Relaxed structures: ZrSe2 on GeS

In the stack, the two sheets are strained by up to about 3% to share a cell.

The stack (Ge20S20Se26Zr13), relaxed in r2SCAN+rVV10:
79
Lattice="9.9502 0 0 -3.5545 16.3242 0 0 0 22.9657" pbc="T T F"
Ge 3.131 0.698 7.006
Ge 8.749 2.328 7.007
Ge 4.423 3.962 7.011
Ge 0.077 5.593 7.006
Ge 5.694 7.224 7
Ge 1.348 8.857 7.006
Ge 6.976 10.489 6.982
Ge 2.639 12.122 7.004
Ge -1.693 13.755 6.984
Ge 3.911 15.388 7.007
S 9.613 0.115 7.31
S 5.279 1.745 7.309
S 0.945 3.38 7.295
S 6.562 5.016 7.318
S 2.226 6.643 7.27
S 7.837 8.277 7.291
S 3.499 9.904 7.273
S -0.829 11.54 7.264
S 4.782 13.176 7.295
S 0.452 14.806 7.273
S 2.485 0.929 9.321
S 8.089 2.562 9.327
S 3.757 4.198 9.325
S -0.572 5.832 9.331
S 5.04 7.469 9.308
S 0.707 9.089 9.329
S 6.326 10.73 9.286
S 1.985 12.341 9.319
S -2.339 13.987 9.292
S 3.263 15.609 9.32
Ge 5.947 1.503 9.623
Ge 1.602 3.153 9.61
Ge 7.228 4.781 9.639
Ge 2.888 6.424 9.58
Ge -1.451 8.048 9.614
Ge 4.178 9.69 9.574
Ge -0.182 11.305 9.581
Ge 5.461 12.946 9.594
Ge 1.109 14.559 9.58
Ge -3.214 16.201 9.622
Se 8.112 0.601 12.823
Se 1.72 1.85 12.839
Se 5.278 3.112 12.825
Se 8.83 4.364 12.827
Se 2.428 5.614 12.844
Se 5.993 6.874 12.824
Se -0.407 8.13 12.839
Se 3.136 9.378 12.839
Se 6.702 10.64 12.83
Se 0.299 11.904 12.844
Se 3.846 13.154 12.831
Se -2.544 14.41 12.835
Se 1.007 15.673 12.835
Zr 0.305 0.171 14.4
Zr 3.87 1.436 14.402
Zr 7.416 2.682 14.399
Zr 1.019 3.939 14.409
Zr 4.581 5.197 14.395
Zr 8.125 6.448 14.402
Zr 1.735 7.706 14.413
Zr 5.288 8.961 14.398
Zr -1.111 10.219 14.407
Zr 2.446 11.474 14.397
Zr 5.994 12.729 14.4
Zr -0.396 13.993 14.413
Zr 3.152 15.242 14.394
Se 6.006 1.006 15.968
Se -0.395 2.258 15.967
Se 3.163 3.514 15.966
Se 6.717 4.77 15.968
Se 0.312 6.025 15.969
Se 3.878 7.279 15.967
Se 7.424 8.539 15.967
Se 1.026 9.796 15.968
Se 4.583 11.048 15.964
Se -1.818 12.307 15.966
Se 1.741 13.562 15.968
Se 5.291 14.818 15.965
Se -1.108 16.076 15.964
